Relaxed structures from a DFT study of interstitial O near the interface of SiO2 on Si3N4

They can include metastable forms and reference structures, such as a clean host or a free molecule. Learned potentials proposed many of the starting structures, and made any amorphous part.

A periodic cell (H11N81O76Si97, charge -2), relaxed in HSE06:
265
Lattice="11.3 0 0 0 11.3 0 0.0291 0.0511 25.4063" pbc="T T T"
O 6.307 10.129 0.132
Si 6.87 8.605 0.234
N 1.798 6.45 0.344
Si 3.224 9.713 0.292
O 10.497 10.577 0.346
O 9.012 5.893 0.36
N 10.73 7.857 0.442
Si 9.643 2.238 0.695
O 4.994 5.913 0.813
N 4.199 8.355 0.809
O 11.1 2.929 0.912
N 1.686 9.256 0.869
Si 1.172 2.011 1.045
Si 6.129 4.795 1.106
N 3.789 11.13 1.078
N 8.32 3.091 1.3
Si 3.489 3.823 1.336
Si 5.52 10.901 1.278
Si 10.017 6.607 1.411
N 6.284 1.028 1.621
O 2.566 2.534 1.68
N 5.098 3.506 1.739
N 9.277 0.868 1.843
N 6.635 7.952 1.822
Si 10.634 11.127 1.901
N 11.214 5.503 2.004
Si 1.535 6.128 1.97
Si 7.789 1.595 2.085
N 0.689 0.885 2.213
N 2.724 4.957 2.338
N 7.124 5.279 2.439
Si 5.043 8.408 2.372
Si 1.324 9.192 2.572
Si 5.534 2.147 2.73
Si 8.053 3.891 2.81
N 5.216 10.049 2.791
N 9.165 7.112 2.891
H 10.293 9.05 2.947
N 11.004 9.767 2.861
Si 3.768 11.017 2.884
Si 7.411 6.924 2.957
N 1.497 7.543 3.068
N 7.09 2.543 3.412
Si 10.994 4.628 3.468
H 3.644 6.878 3.479
N 2.396 10.186 3.511
N 4.326 1.261 3.633
N 0.888 3.431 3.74
N 9.503 3.859 3.743
N 4.423 7.483 3.686
Si 0.725 1.699 3.834
Si 2.393 4.241 3.857
H 9.753 1.895 4.138
N 10.488 1.286 4.461
Si 9.68 6.741 4.536
N 11.185 6.015 4.633
N 6.844 7.39 4.569
N 2.437 5.673 4.723
Si 1.373 6.93 4.726
N 1.986 1.149 4.886
N 3.447 3.531 4.994
Si 3.546 1.867 5.117
N 8.468 5.581 5.111
Si 1.911 10.727 5.11
H 7.429 2.481 5.225
Si 5.265 7.212 5.162
Si 9.05 4.042 5.466
N 0.351 10.441 5.693
Si 10.318 0.344 5.827
N 9.289 7.814 5.832
Si 7.814 6.878 5.916
N 8.085 2.736 5.967
Si 3.326 5.004 5.966
N 4.893 5.669 6.006
N 1.891 7.717 6.196
N 3.101 10.163 6.231
N 8.954 10.712 6.296
H 10.884 5.013 6.359
N 5.093 8.287 6.538
H 5.56 10.687 6.457
N 10.215 4.308 6.636
N 4.202 1.552 6.684
Si 3.386 8.546 6.791
Si 9.339 9.114 6.907
Si 4.288 11.153 7.003
N 10.776 0.875 7.358
N 2.295 5.201 7.362
Si 5.821 5.285 7.427
N 7.028 6.572 7.377
Si 0.391 10.666 7.41
Si 7.507 2.501 7.572
N 6.098 3.563 7.646
Si 1.851 6.829 7.748
N 7.734 9.177 7.738
Si 6.365 8.155 7.843
Si 8.024 10.921 7.787
N 6.828 0.888 7.92
N 10.799 9.301 7.956
Si 4.706 2.573 8.098
N 1.665 0.223 8.168
Si 10.3 3.795 8.232
N 0.628 3.16 8.252
N 3.193 7.73 8.315
Si 0.563 1.5 8.509
N 8.976 2.725 8.494
Si 1.979 4.084 8.623
N 4.224 10.865 8.714
N 4.925 5.572 8.827
N 3.304 3.134 8.873
N 0.611 7.001 8.935
Si 5.676 0.392 9.24
N 8.931 11.187 9.211
Si 0.274 8.654 9.345
Si 4.328 7.047 9.431
N 5.67 8.149 9.438
N 10.238 4.904 9.536
Si 2.595 11.013 9.501
Si 9.453 1.497 9.629
H 5.252 4.991 9.588
N 5.12 1.889 9.7
N 1.687 9.6 9.936
N 11.13 1.331 10.062
H 9.414 4.821 10.111
N 1.71 4.87 10.131
Si 0.254 5.783 10.179
N 6.496 10.655 10.263
Si 3.577 2.317 10.418
N 2.452 1.034 10.667
Si 8.056 11.235 10.678
Si 5.938 9.135 10.824
N 8.337 1.646 10.913
N 10.874 8.725 10.895
N 3.872 6.52 11.001
H 8.786 7.051 11.022
Si 2.924 5.066 11.316
Si 0.649 1.016 11.632
Si 1.103 9.334 11.552
N 3.645 3.524 11.685
N 11.162 6.289 11.796
Si 9.954 7.565 11.751
O 7.154 8.82 11.886
N 4.57 9.109 11.868
Si 3.731 7.663 12.289
N 8.703 10.904 12.252
N 2.027 8.079 12.379
N 0.809 10.758 12.369
Si 8.95 1.353 12.476
N 10.559 1.888 12.527
O 2.236 5.51 12.721
Si 1.133 6.683 12.903
O 5.525 4.743 12.997
Si 7.475 10.025 12.985
N 6.084 11.11 12.995
Si 4.645 10.212 13.242
O 3.25 10.936 13.22
Si 4.381 3.583 13.288
N 9.583 8.16 13.308
O 1.45 1.461 13.375
O 7.862 1.825 13.614
H 10.244 8.881 13.594
O 5.197 2.254 13.691
N 4.565 7.077 13.764
Si 6.388 1.209 13.941
Si 0.116 2.32 13.911
Si 5.917 6.004 13.934
O 7.361 6.801 13.878
Si 1.753 11.017 13.9
O 0.686 3.813 14.179
O 3.351 3.903 14.533
O 0.741 6.956 14.453
Si 8.368 7.96 14.487
O 1.034 9.554 14.497
N 7.594 9.492 14.614
N 4.893 9.575 14.844
O 10.423 1.87 15.097
Si 4.388 8.004 15.218
Si 1.899 3.723 15.311
Si 1.31 8.225 15.345
O 2.21 0.109 15.428
O 6.376 0.562 15.447
O 6.117 5.249 15.361
Si 6.311 10.218 15.576
O 2.867 7.937 15.666
O 1.672 2.318 15.987
O 9.02 7.752 15.95
O 5.344 7.407 16.413
O 1.464 4.842 16.458
Si 10.443 1.857 16.708
Si 6.153 6.04 16.759
O 0.682 8.257 16.84
Si 1.745 0.698 16.872
O 10.216 5.696 16.879
O 8.908 1.551 17.128
O 0.125 0.704 17.198
O 6.277 9.926 17.181
Si 9.138 6.814 17.257
O 10.777 3.272 17.395
Si 0.116 4.738 17.379
O 7.613 6.271 17.416
O 2.012 10.453 17.681
O 5.418 5.066 17.778
O 2.523 1.55 18.071
Si 1.192 9.177 18.103
O 4.9 2.688 18.397
Si 8.1 1.765 18.484
Si 5.952 10.734 18.549
O 6.972 0.655 18.642
O 7.417 3.247 18.55
O 4.499 0.079 18.684
Si 5.927 3.869 18.724
O 9.569 7.484 18.684
O 11.092 9.611 18.819
Si 3.868 1.547 18.883
O 0.38 5.144 18.921
O 2.019 8.198 19.167
Si 9.967 8.78 19.579
O 9.099 1.476 19.725
O 8.586 9.565 19.828
O 6.083 9.8 19.882
O 5.869 4.594 20.173
O 3.851 6.49 20.204
O 3.66 1.958 20.447
Si 0.64 4.933 20.484
Si 2.49 7.364 20.461
O 1.693 3.719 20.638
Si 7.366 9.804 20.858
Si 4.853 5.509 21.034
O 1.328 6.327 20.979
O 10.562 8.653 21.109
Si 8.968 0.938 21.235
Si 3.018 3.121 21.337
O 10.582 4.519 21.331
O 7.656 11.285 21.511
O 10.23 11.307 21.629
O 2.862 8.375 21.7
O 3.956 4.377 21.778
O 5.747 6.419 22.026
O 7.21 8.649 21.995
O 8.945 2.339 22.066
Si 10.83 9.898 22.135
O 1.112 10.201 22.353
Si 10.004 3.501 22.48
O 2.605 2.396 22.709
Si 6.774 7.338 22.862
Si 2.187 9.146 22.935
O 11.259 2.662 23.036
O 8.069 6.444 23.278
O 10.142 9.441 23.524
Si 1.416 2.904 23.642
O 9.289 4.273 23.72
O 1.482 4.579 23.735
O 1.278 8.105 23.793
O 3.684 6.509 24.014
O 3.216 9.78 24.044
Si 8.319 5.338 24.447
N 6.109 7.755 24.393
Si 2.544 5.474 24.582
H 9.527 1.787 24.739
O 1.552 1.88 24.895
O 6.912 4.752 25.044
Si 4.705 7.143 25.141
Si 9.964 9.256 25.105
O 3.37 4.219 25.193
Si 1.082 7.973 25.383
O 8.446 8.868 25.365

A periodic cell (H11N81O76Si97, charge -2), relaxed in HSE06:
265
Lattice="11.3 0 0 0 11.3 0 0.0291 0.0511 25.4063" pbc="T T T"
O 6.291 10.133 0.128
Si 6.854 8.611 0.239
N 1.785 6.458 0.349
Si 3.206 9.721 0.293
O 10.485 10.58 0.338
O 9.011 5.886 0.358
N 10.716 7.861 0.45
Si 9.634 2.249 0.692
O 4.985 5.913 0.804
N 4.181 8.361 0.808
O 11.087 2.941 0.928
N 1.669 9.263 0.871
Si 1.157 2.019 1.058
Si 6.123 4.796 1.089
N 3.774 11.139 1.074
N 8.307 3.099 1.294
Si 3.478 3.831 1.334
Si 5.504 10.907 1.273
Si 10.004 6.609 1.412
N 6.269 1.034 1.612
O 2.553 2.543 1.687
N 5.088 3.51 1.727
N 9.261 0.874 1.826
N 6.614 7.957 1.823
Si 10.618 11.132 1.892
N 11.2 5.508 2.008
Si 1.52 6.134 1.973
Si 7.775 1.601 2.073
N 0.676 0.885 2.212
N 2.711 4.964 2.336
N 7.11 5.284 2.429
Si 5.024 8.416 2.37
Si 1.304 9.198 2.571
Si 5.519 2.152 2.72
Si 8.038 3.897 2.804
N 5.2 10.057 2.787
N 9.145 7.121 2.884
H 10.273 9.055 2.937
N 10.983 9.773 2.854
Si 3.752 11.024 2.878
Si 7.391 6.928 2.953
N 1.475 7.549 3.068
N 7.075 2.547 3.403
Si 10.976 4.633 3.47
H 3.615 6.895 3.477
N 2.38 10.192 3.503
N 4.309 1.267 3.623
N 0.868 3.434 3.74
N 9.485 3.865 3.743
N 4.397 7.495 3.683
Si 0.705 1.702 3.826
Si 2.374 4.245 3.85
H 9.738 1.925 4.126
N 10.458 1.286 4.426
Si 9.654 6.747 4.526
N 11.158 6.021 4.635
N 6.819 7.408 4.56
N 2.41 5.676 4.718
Si 1.349 6.935 4.723
N 1.965 1.154 4.88
N 3.434 3.538 4.981
Si 3.526 1.874 5.102
N 8.426 5.592 5.083
Si 1.891 10.731 5.099
H 7.419 2.484 5.191
Si 5.241 7.227 5.155
Si 9.016 4.063 5.462
N 0.326 10.435 5.663
Si 10.285 0.329 5.776
N 9.264 7.812 5.827
N 8.06 2.744 5.945
Si 7.784 6.887 5.905
Si 3.311 5.009 5.953
N 4.872 5.684 5.998
N 1.87 7.722 6.189
N 3.078 10.167 6.222
N 8.921 10.704 6.262
H 10.808 5.084 6.378
H 5.545 10.697 6.409
N 5.073 8.303 6.53
N 4.181 1.557 6.666
N 10.143 4.376 6.658
Si 3.364 8.551 6.785
Si 9.309 9.114 6.895
Si 4.279 11.156 6.973
N 10.735 0.887 7.294
N 2.292 5.204 7.351
Si 5.796 5.297 7.42
N 7.003 6.582 7.371
Si 0.352 10.673 7.382
Si 7.468 2.517 7.541
N 6.064 3.573 7.622
Si 1.841 6.823 7.733
N 7.704 9.187 7.723
Si 7.988 10.929 7.748
Si 6.337 8.165 7.838
N 6.796 0.9 7.891
N 10.768 9.306 7.935
N 1.625 0.247 8.127
Si 4.678 2.579 8.075
N 0.594 3.203 8.203
Si 10.258 3.834 8.24
N 3.186 7.716 8.297
Si 0.527 1.538 8.41
N 8.924 2.761 8.477
Si 1.957 4.099 8.613
N 4.21 10.872 8.684
N 3.276 3.139 8.849
N 4.915 5.579 8.831
N 0.591 6.978 8.907
Si 5.655 0.401 9.221
N 8.885 11.21 9.173
Si 0.268 8.639 9.306
Si 4.31 7.053 9.428
N 5.641 8.171 9.438
Si 2.569 11.011 9.445
Si 9.401 1.518 9.574
N 10.219 4.907 9.573
H 5.249 4.998 9.59
N 5.095 1.897 9.68
N 1.704 9.562 9.845
N 11.069 1.381 9.943
N 1.704 4.869 10.136
H 9.422 4.789 10.18
Si 0.249 5.789 10.191
N 6.479 10.679 10.259
Si 3.551 2.33 10.393
N 2.411 1.048 10.614
Si 8.054 11.237 10.667
Si 5.907 9.165 10.821
N 8.393 1.64 10.938
N 10.887 8.7 10.853
N 3.854 6.538 11
H 8.79 7.046 11.041
Si 2.914 5.074 11.331
Si 0.564 0.889 11.398
Si 1.123 9.37 11.496
N 3.655 3.529 11.675
Si 9.969 7.576 11.741
N 11.172 6.296 11.819
O 7.11 8.805 11.883
N 4.523 9.176 11.866
N 0.765 10.783 12.195
N 8.722 10.855 12.217
Si 3.729 7.69 12.282
N 2.031 8.11 12.373
Si 9.057 1.288 12.469
N 10.707 1.8 12.533
O 2.232 5.522 12.742
O 5.601 4.766 12.9
Si 1.149 6.723 12.911
Si 7.491 9.994 12.979
N 6.12 11.099 12.996
Si 4.482 3.593 13.24
N 9.601 8.2 13.295
Si 4.658 10.246 13.255
O 3.303 11.084 13.398
H 10.195 9.001 13.503
O 7.978 1.75 13.622
O 5.33 2.275 13.609
N 4.618 7.078 13.722
Si 6.474 1.198 13.925
Si 5.974 6.001 13.88
O 7.42 6.796 13.876
Si 0.117 2.115 14.034
O 0.994 3.469 14.157
O 1.115 0.915 14.313
O 3.513 3.894 14.528
O 0.787 7.025 14.471
Si 8.413 7.962 14.499
Si 2.136 11.03 14.54
N 7.616 9.485 14.623
O 1.384 9.593 14.71
N 4.913 9.548 14.83
O 10.274 2.16 15.166
Si 4.476 7.957 15.205
O 6.145 5.194 15.288
O 6.409 0.559 15.435
Si 2.106 3.6 15.367
Si 1.458 8.164 15.447
Si 6.319 10.218 15.579
O 2.991 7.769 15.759
O 2.825 0.054 15.956
O 9.072 7.718 15.957
O 2.139 2.333 16.294
O 5.511 7.388 16.345
O 1.506 4.796 16.372
Si 10.465 1.893 16.743
Si 6.231 5.971 16.692
O 10.328 5.675 16.897
O 0.776 8.247 16.903
O 0.244 0.752 17.035
Si 1.904 0.759 17.151
O 8.967 1.522 17.215
Si 9.196 6.748 17.246
O 6.241 9.94 17.186
O 7.701 6.127 17.341
Si 0.231 4.71 17.387
O 10.892 3.244 17.505
O 5.447 5.056 17.728
O 1.937 10.495 17.977
Si 1.153 9.168 18.216
O 4.828 2.724 18.419
O 2.401 1.541 18.531
Si 8.098 1.758 18.526
O 7.382 3.223 18.555
Si 5.929 10.744 18.56
O 4.497 0.129 18.713
O 6.983 0.635 18.658
Si 5.901 3.872 18.717
O 9.533 7.408 18.704
O 10.986 9.563 18.803
O 0.548 5.135 18.921
Si 3.886 1.58 19.058
O 1.94 8.162 19.266
Si 9.9 8.718 19.594
O 9.083 1.497 19.777
O 8.525 9.51 19.833
O 6.04 9.809 19.895
O 5.843 4.611 20.159
O 3.839 6.479 20.225
Si 0.712 4.882 20.497
Si 2.476 7.331 20.527
O 3.885 1.998 20.632
O 1.791 3.691 20.689
Si 7.325 9.806 20.868
Si 4.863 5.526 21.056
O 1.342 6.278 21.064
O 10.518 8.615 21.116
Si 8.951 0.93 21.272
O 10.621 4.451 21.286
Si 3.109 3.14 21.444
O 7.632 11.284 21.516
O 10.204 11.277 21.634
O 2.877 8.353 21.745
O 4.003 4.424 21.882
O 5.77 6.444 22.018
O 7.189 8.676 22.026
O 8.944 2.32 22.117
Si 10.805 9.867 22.131
O 1.09 10.172 22.328
Si 10.02 3.486 22.474
O 2.648 2.413 22.794
Si 6.775 7.355 22.878
Si 2.172 9.145 22.946
O 11.272 2.646 23.035
O 8.076 6.467 23.286
O 10.125 9.423 23.526
Si 1.412 2.907 23.671
O 9.309 4.299 23.693
O 1.453 4.582 23.756
O 1.258 8.109 23.802
O 3.666 6.519 24.017
O 3.191 9.799 24.048
Si 8.326 5.343 24.437
N 6.097 7.758 24.401
Si 2.526 5.482 24.585
H 9.528 1.812 24.731
O 1.524 1.869 24.914
O 6.914 4.756 25.029
Si 4.689 7.149 25.142
Si 9.95 9.256 25.109
O 3.352 4.225 25.192
Si 1.067 7.978 25.39
O 8.431 8.873 25.378

A periodic cell (H11N81O75Si97), relaxed in r2SCAN:
264
Lattice="11.3 0 0 0 11.3 0 0.0291 0.0511 25.4063" pbc="T T T"
O 6.318 10.152 0.122
Si 6.887 8.631 0.222
N 1.816 6.487 0.328
Si 3.234 9.747 0.293
O 8.992 5.93 0.38
N 10.743 7.879 0.43
O 10.51 10.6 0.352
Si 9.655 2.262 0.7
O 4.999 5.938 0.794
N 4.201 8.379 0.795
O 11.103 2.964 0.949
N 1.692 9.288 0.867
Si 1.169 2.027 1.066
Si 6.131 4.815 1.088
N 3.797 11.163 1.077
N 8.323 3.108 1.29
Si 3.494 3.844 1.313
Si 5.532 10.926 1.269
Si 10.028 6.633 1.401
N 6.292 1.052 1.611
O 2.575 2.554 1.673
N 5.101 3.526 1.723
N 6.646 7.977 1.809
N 9.289 0.888 1.866
Si 1.544 6.149 1.945
Si 10.639 11.139 1.908
N 11.224 5.521 1.982
Si 7.795 1.609 2.082
N 0.691 0.899 2.234
N 2.74 4.987 2.322
Si 5.047 8.426 2.347
N 7.124 5.294 2.432
Si 1.329 9.206 2.567
Si 5.539 2.171 2.716
Si 8.057 3.908 2.799
N 5.225 10.062 2.787
Si 7.414 6.942 2.929
N 9.17 7.126 2.887
N 11.01 9.785 2.884
Si 3.779 11.031 2.871
H 10.3 9.062 2.953
N 1.493 7.555 3.061
N 7.092 2.563 3.413
Si 11.003 4.629 3.432
H 3.662 6.855 3.41
N 2.405 10.199 3.509
N 4.33 1.275 3.618
N 4.412 7.487 3.646
N 0.906 3.448 3.728
N 9.52 3.859 3.723
Si 0.731 1.724 3.835
Si 2.408 4.263 3.831
H 9.734 1.816 4.112
N 10.514 1.323 4.514
Si 9.685 6.736 4.518
N 11.179 6.001 4.626
N 6.84 7.377 4.557
N 2.419 5.674 4.733
Si 1.353 6.928 4.705
N 1.989 1.17 4.891
N 3.473 3.55 4.961
Si 3.549 1.891 5.074
N 8.488 5.563 5.121
Si 5.245 7.224 5.117
Si 1.915 10.746 5.09
H 7.496 2.46 5.163
Si 9.092 4.032 5.449
N 9.286 7.811 5.812
N 0.391 10.477 5.753
Si 10.361 0.361 5.859
N 8.132 2.715 5.934
Si 7.81 6.857 5.891
Si 3.311 4.991 5.957
N 4.848 5.712 6.013
H 5.55 10.756 6.14
N 1.847 7.695 6.199
N 3.046 10.165 6.261
N 8.986 10.734 6.281
H 10.929 4.959 6.402
N 5.065 8.322 6.481
N 4.183 1.566 6.654
N 10.232 4.273 6.67
Si 3.35 8.528 6.769
Si 9.339 9.12 6.854
Si 4.335 11.148 6.851
N 10.808 0.872 7.416
N 2.296 5.12 7.399
Si 5.796 5.297 7.394
N 7.011 6.573 7.353
Si 7.463 2.513 7.484
N 6.056 3.574 7.524
Si 0.465 10.692 7.473
Si 1.826 6.772 7.728
N 7.728 9.19 7.7
Si 8.033 10.919 7.732
N 6.843 0.874 7.788
Si 6.346 8.166 7.755
N 10.784 9.321 7.921
Si 4.674 2.593 8.037
Si 10.244 3.817 8.286
N 3.167 7.68 8.284
N 1.678 0.291 8.416
N 0.564 3.163 8.421
N 8.868 2.775 8.536
N 4.325 10.834 8.547
Si 0.51 1.51 8.593
Si 1.978 4.038 8.707
N 4.905 5.51 8.837
N 0.571 6.947 8.923
N 3.252 2.982 8.969
Si 5.719 0.425 9.096
N 8.85 11.235 9.237
N 5.629 8.111 9.312
Si 0.206 8.593 9.255
Si 4.301 7.009 9.39
Si 2.816 10.849 9.509
N 5.312 1.97 9.586
N 10.209 4.876 9.628
H 5.336 4.994 9.598
Si 9.231 1.567 9.682
N 1.651 9.539 9.842
H 9.306 5.069 10.038
N 10.942 1.38 10.154
N 1.722 4.87 10.195
Si 0.247 5.763 10.227
N 6.422 10.653 10.17
Si 3.855 2.3 10.477
Si 5.72 9.171 10.61
Si 7.944 11.151 10.688
N 10.752 8.742 10.807
N 3.319 0.646 10.911
N 3.819 6.629 11.002
N 8.226 1.567 11.056
H 8.72 7.051 11.092
N 4.123 9.419 11.276
Si 2.959 5.126 11.355
Si 0.986 9.297 11.383
Si 11.111 0.757 11.668
N 3.751 3.576 11.716
N 11.14 6.314 11.844
Si 9.909 7.574 11.78
O 6.71 8.697 11.82
Si 3.575 7.971 12.125
N 0.712 10.779 12.242
Si 4.058 10.908 12.181
N 1.843 8.168 12.313
N 8.312 10.73 12.321
Si 8.545 1.142 12.673
O 2.249 5.542 12.762
N 10.233 1.552 12.876
Si 1.133 6.711 12.938
N 5.642 11.04 12.874
Si 6.943 9.849 12.965
O 5.714 4.551 13.278
N 9.577 8.234 13.331
Si 4.402 3.584 13.377
N 4.458 8.016 13.535
H 10.059 9.109 13.502
O 3.04 10.935 13.475
O 4.89 2.084 13.702
O 7.498 1.564 13.829
O 7.604 6.628 13.756
Si 1.472 10.748 13.812
Si 5.972 0.958 14.028
O 0.967 3.084 14.165
Si 6.22 5.838 14.162
Si 11.147 1.926 14.269
N 4.871 6.821 14.322
O 0.908 6.897 14.542
Si 8.321 7.932 14.473
O 0.706 0.599 14.613
O 3.373 3.863 14.641
N 7.244 9.318 14.574
O 1.166 9.454 14.667
O 10.083 2.284 15.388
Si 2.036 3.327 15.407
O 5.833 0.215 15.454
Si 4.594 8.031 15.479
Si 1.491 8.099 15.491
O 6.591 5.262 15.621
Si 5.974 9.879 15.763
O 3.023 7.996 15.931
O 8.897 7.751 15.982
O 2.286 1.897 16.193
O 1.284 4.335 16.467
O 5.452 7.38 16.816
O 10.325 5.802 16.876
O 0.732 8.253 16.912
Si 10.127 2.007 16.977
Si 6.314 6.045 17.013
O 0.032 1.011 17.336
O 8.667 1.436 17.288
Si 9.195 6.874 17.326
Si 1.641 0.916 17.369
O 6.234 9.952 17.392
O 1.934 10.595 17.419
Si 0.026 4.686 17.473
O 10.408 3.384 17.743
O 5.43 5.004 17.833
O 7.753 6.261 17.75
Si 1.206 9.277 18.096
O 4.732 2.662 18.406
O 2.267 1.564 18.712
Si 7.928 1.729 18.687
O 7.296 3.214 18.716
O 9.74 7.638 18.661
Si 5.818 10.716 18.749
Si 5.795 3.817 18.822
O 11.134 9.815 18.785
O 4.33 0.058 18.864
O 6.756 0.698 18.927
O 0.513 5.162 18.924
Si 3.819 1.57 19.169
O 2.092 8.418 19.185
Si 10.015 8.945 19.575
O 9.059 1.449 19.796
O 8.588 9.656 19.833
O 6.036 9.801 20.077
O 3.837 6.555 20.205
O 5.696 4.532 20.265
Si 0.71 5.003 20.519
Si 2.514 7.481 20.464
O 3.879 2.103 20.693
O 1.8 3.817 20.711
O 1.322 6.459 20.946
Si 7.405 9.844 20.942
Si 4.813 5.597 21.102
O 10.649 8.8 21.075
Si 8.973 0.992 21.341
O 10.639 4.574 21.335
Si 3.092 3.252 21.509
O 7.691 11.31 21.628
O 10.277 0.113 21.7
O 2.905 8.47 21.703
O 3.919 4.566 21.995
O 5.789 6.526 21.979
O 8.934 2.432 22.09
O 7.351 8.676 22.06
Si 10.885 9.996 22.169
O 1.164 10.302 22.387
Si 10.038 3.561 22.492
O 2.639 2.458 22.817
Si 6.827 7.37 22.876
Si 2.224 9.22 22.95
O 11.275 2.667 23.004
O 8.097 6.437 23.273
O 10.176 9.474 23.519
Si 1.392 2.929 23.69
O 9.367 4.315 23.766
O 1.433 4.612 23.765
O 1.304 8.16 23.777
O 3.687 6.548 23.99
O 3.258 9.836 24.051
N 6.128 7.775 24.389
Si 8.338 5.351 24.458
Si 2.546 5.505 24.56
H 9.565 1.794 24.748
O 1.5 1.865 24.915
O 6.921 4.76 25.03
Si 4.711 7.171 25.121
Si 9.98 9.282 25.099
O 3.369 4.243 25.17
O 8.461 8.892 25.345
Si 1.096 8.006 25.367
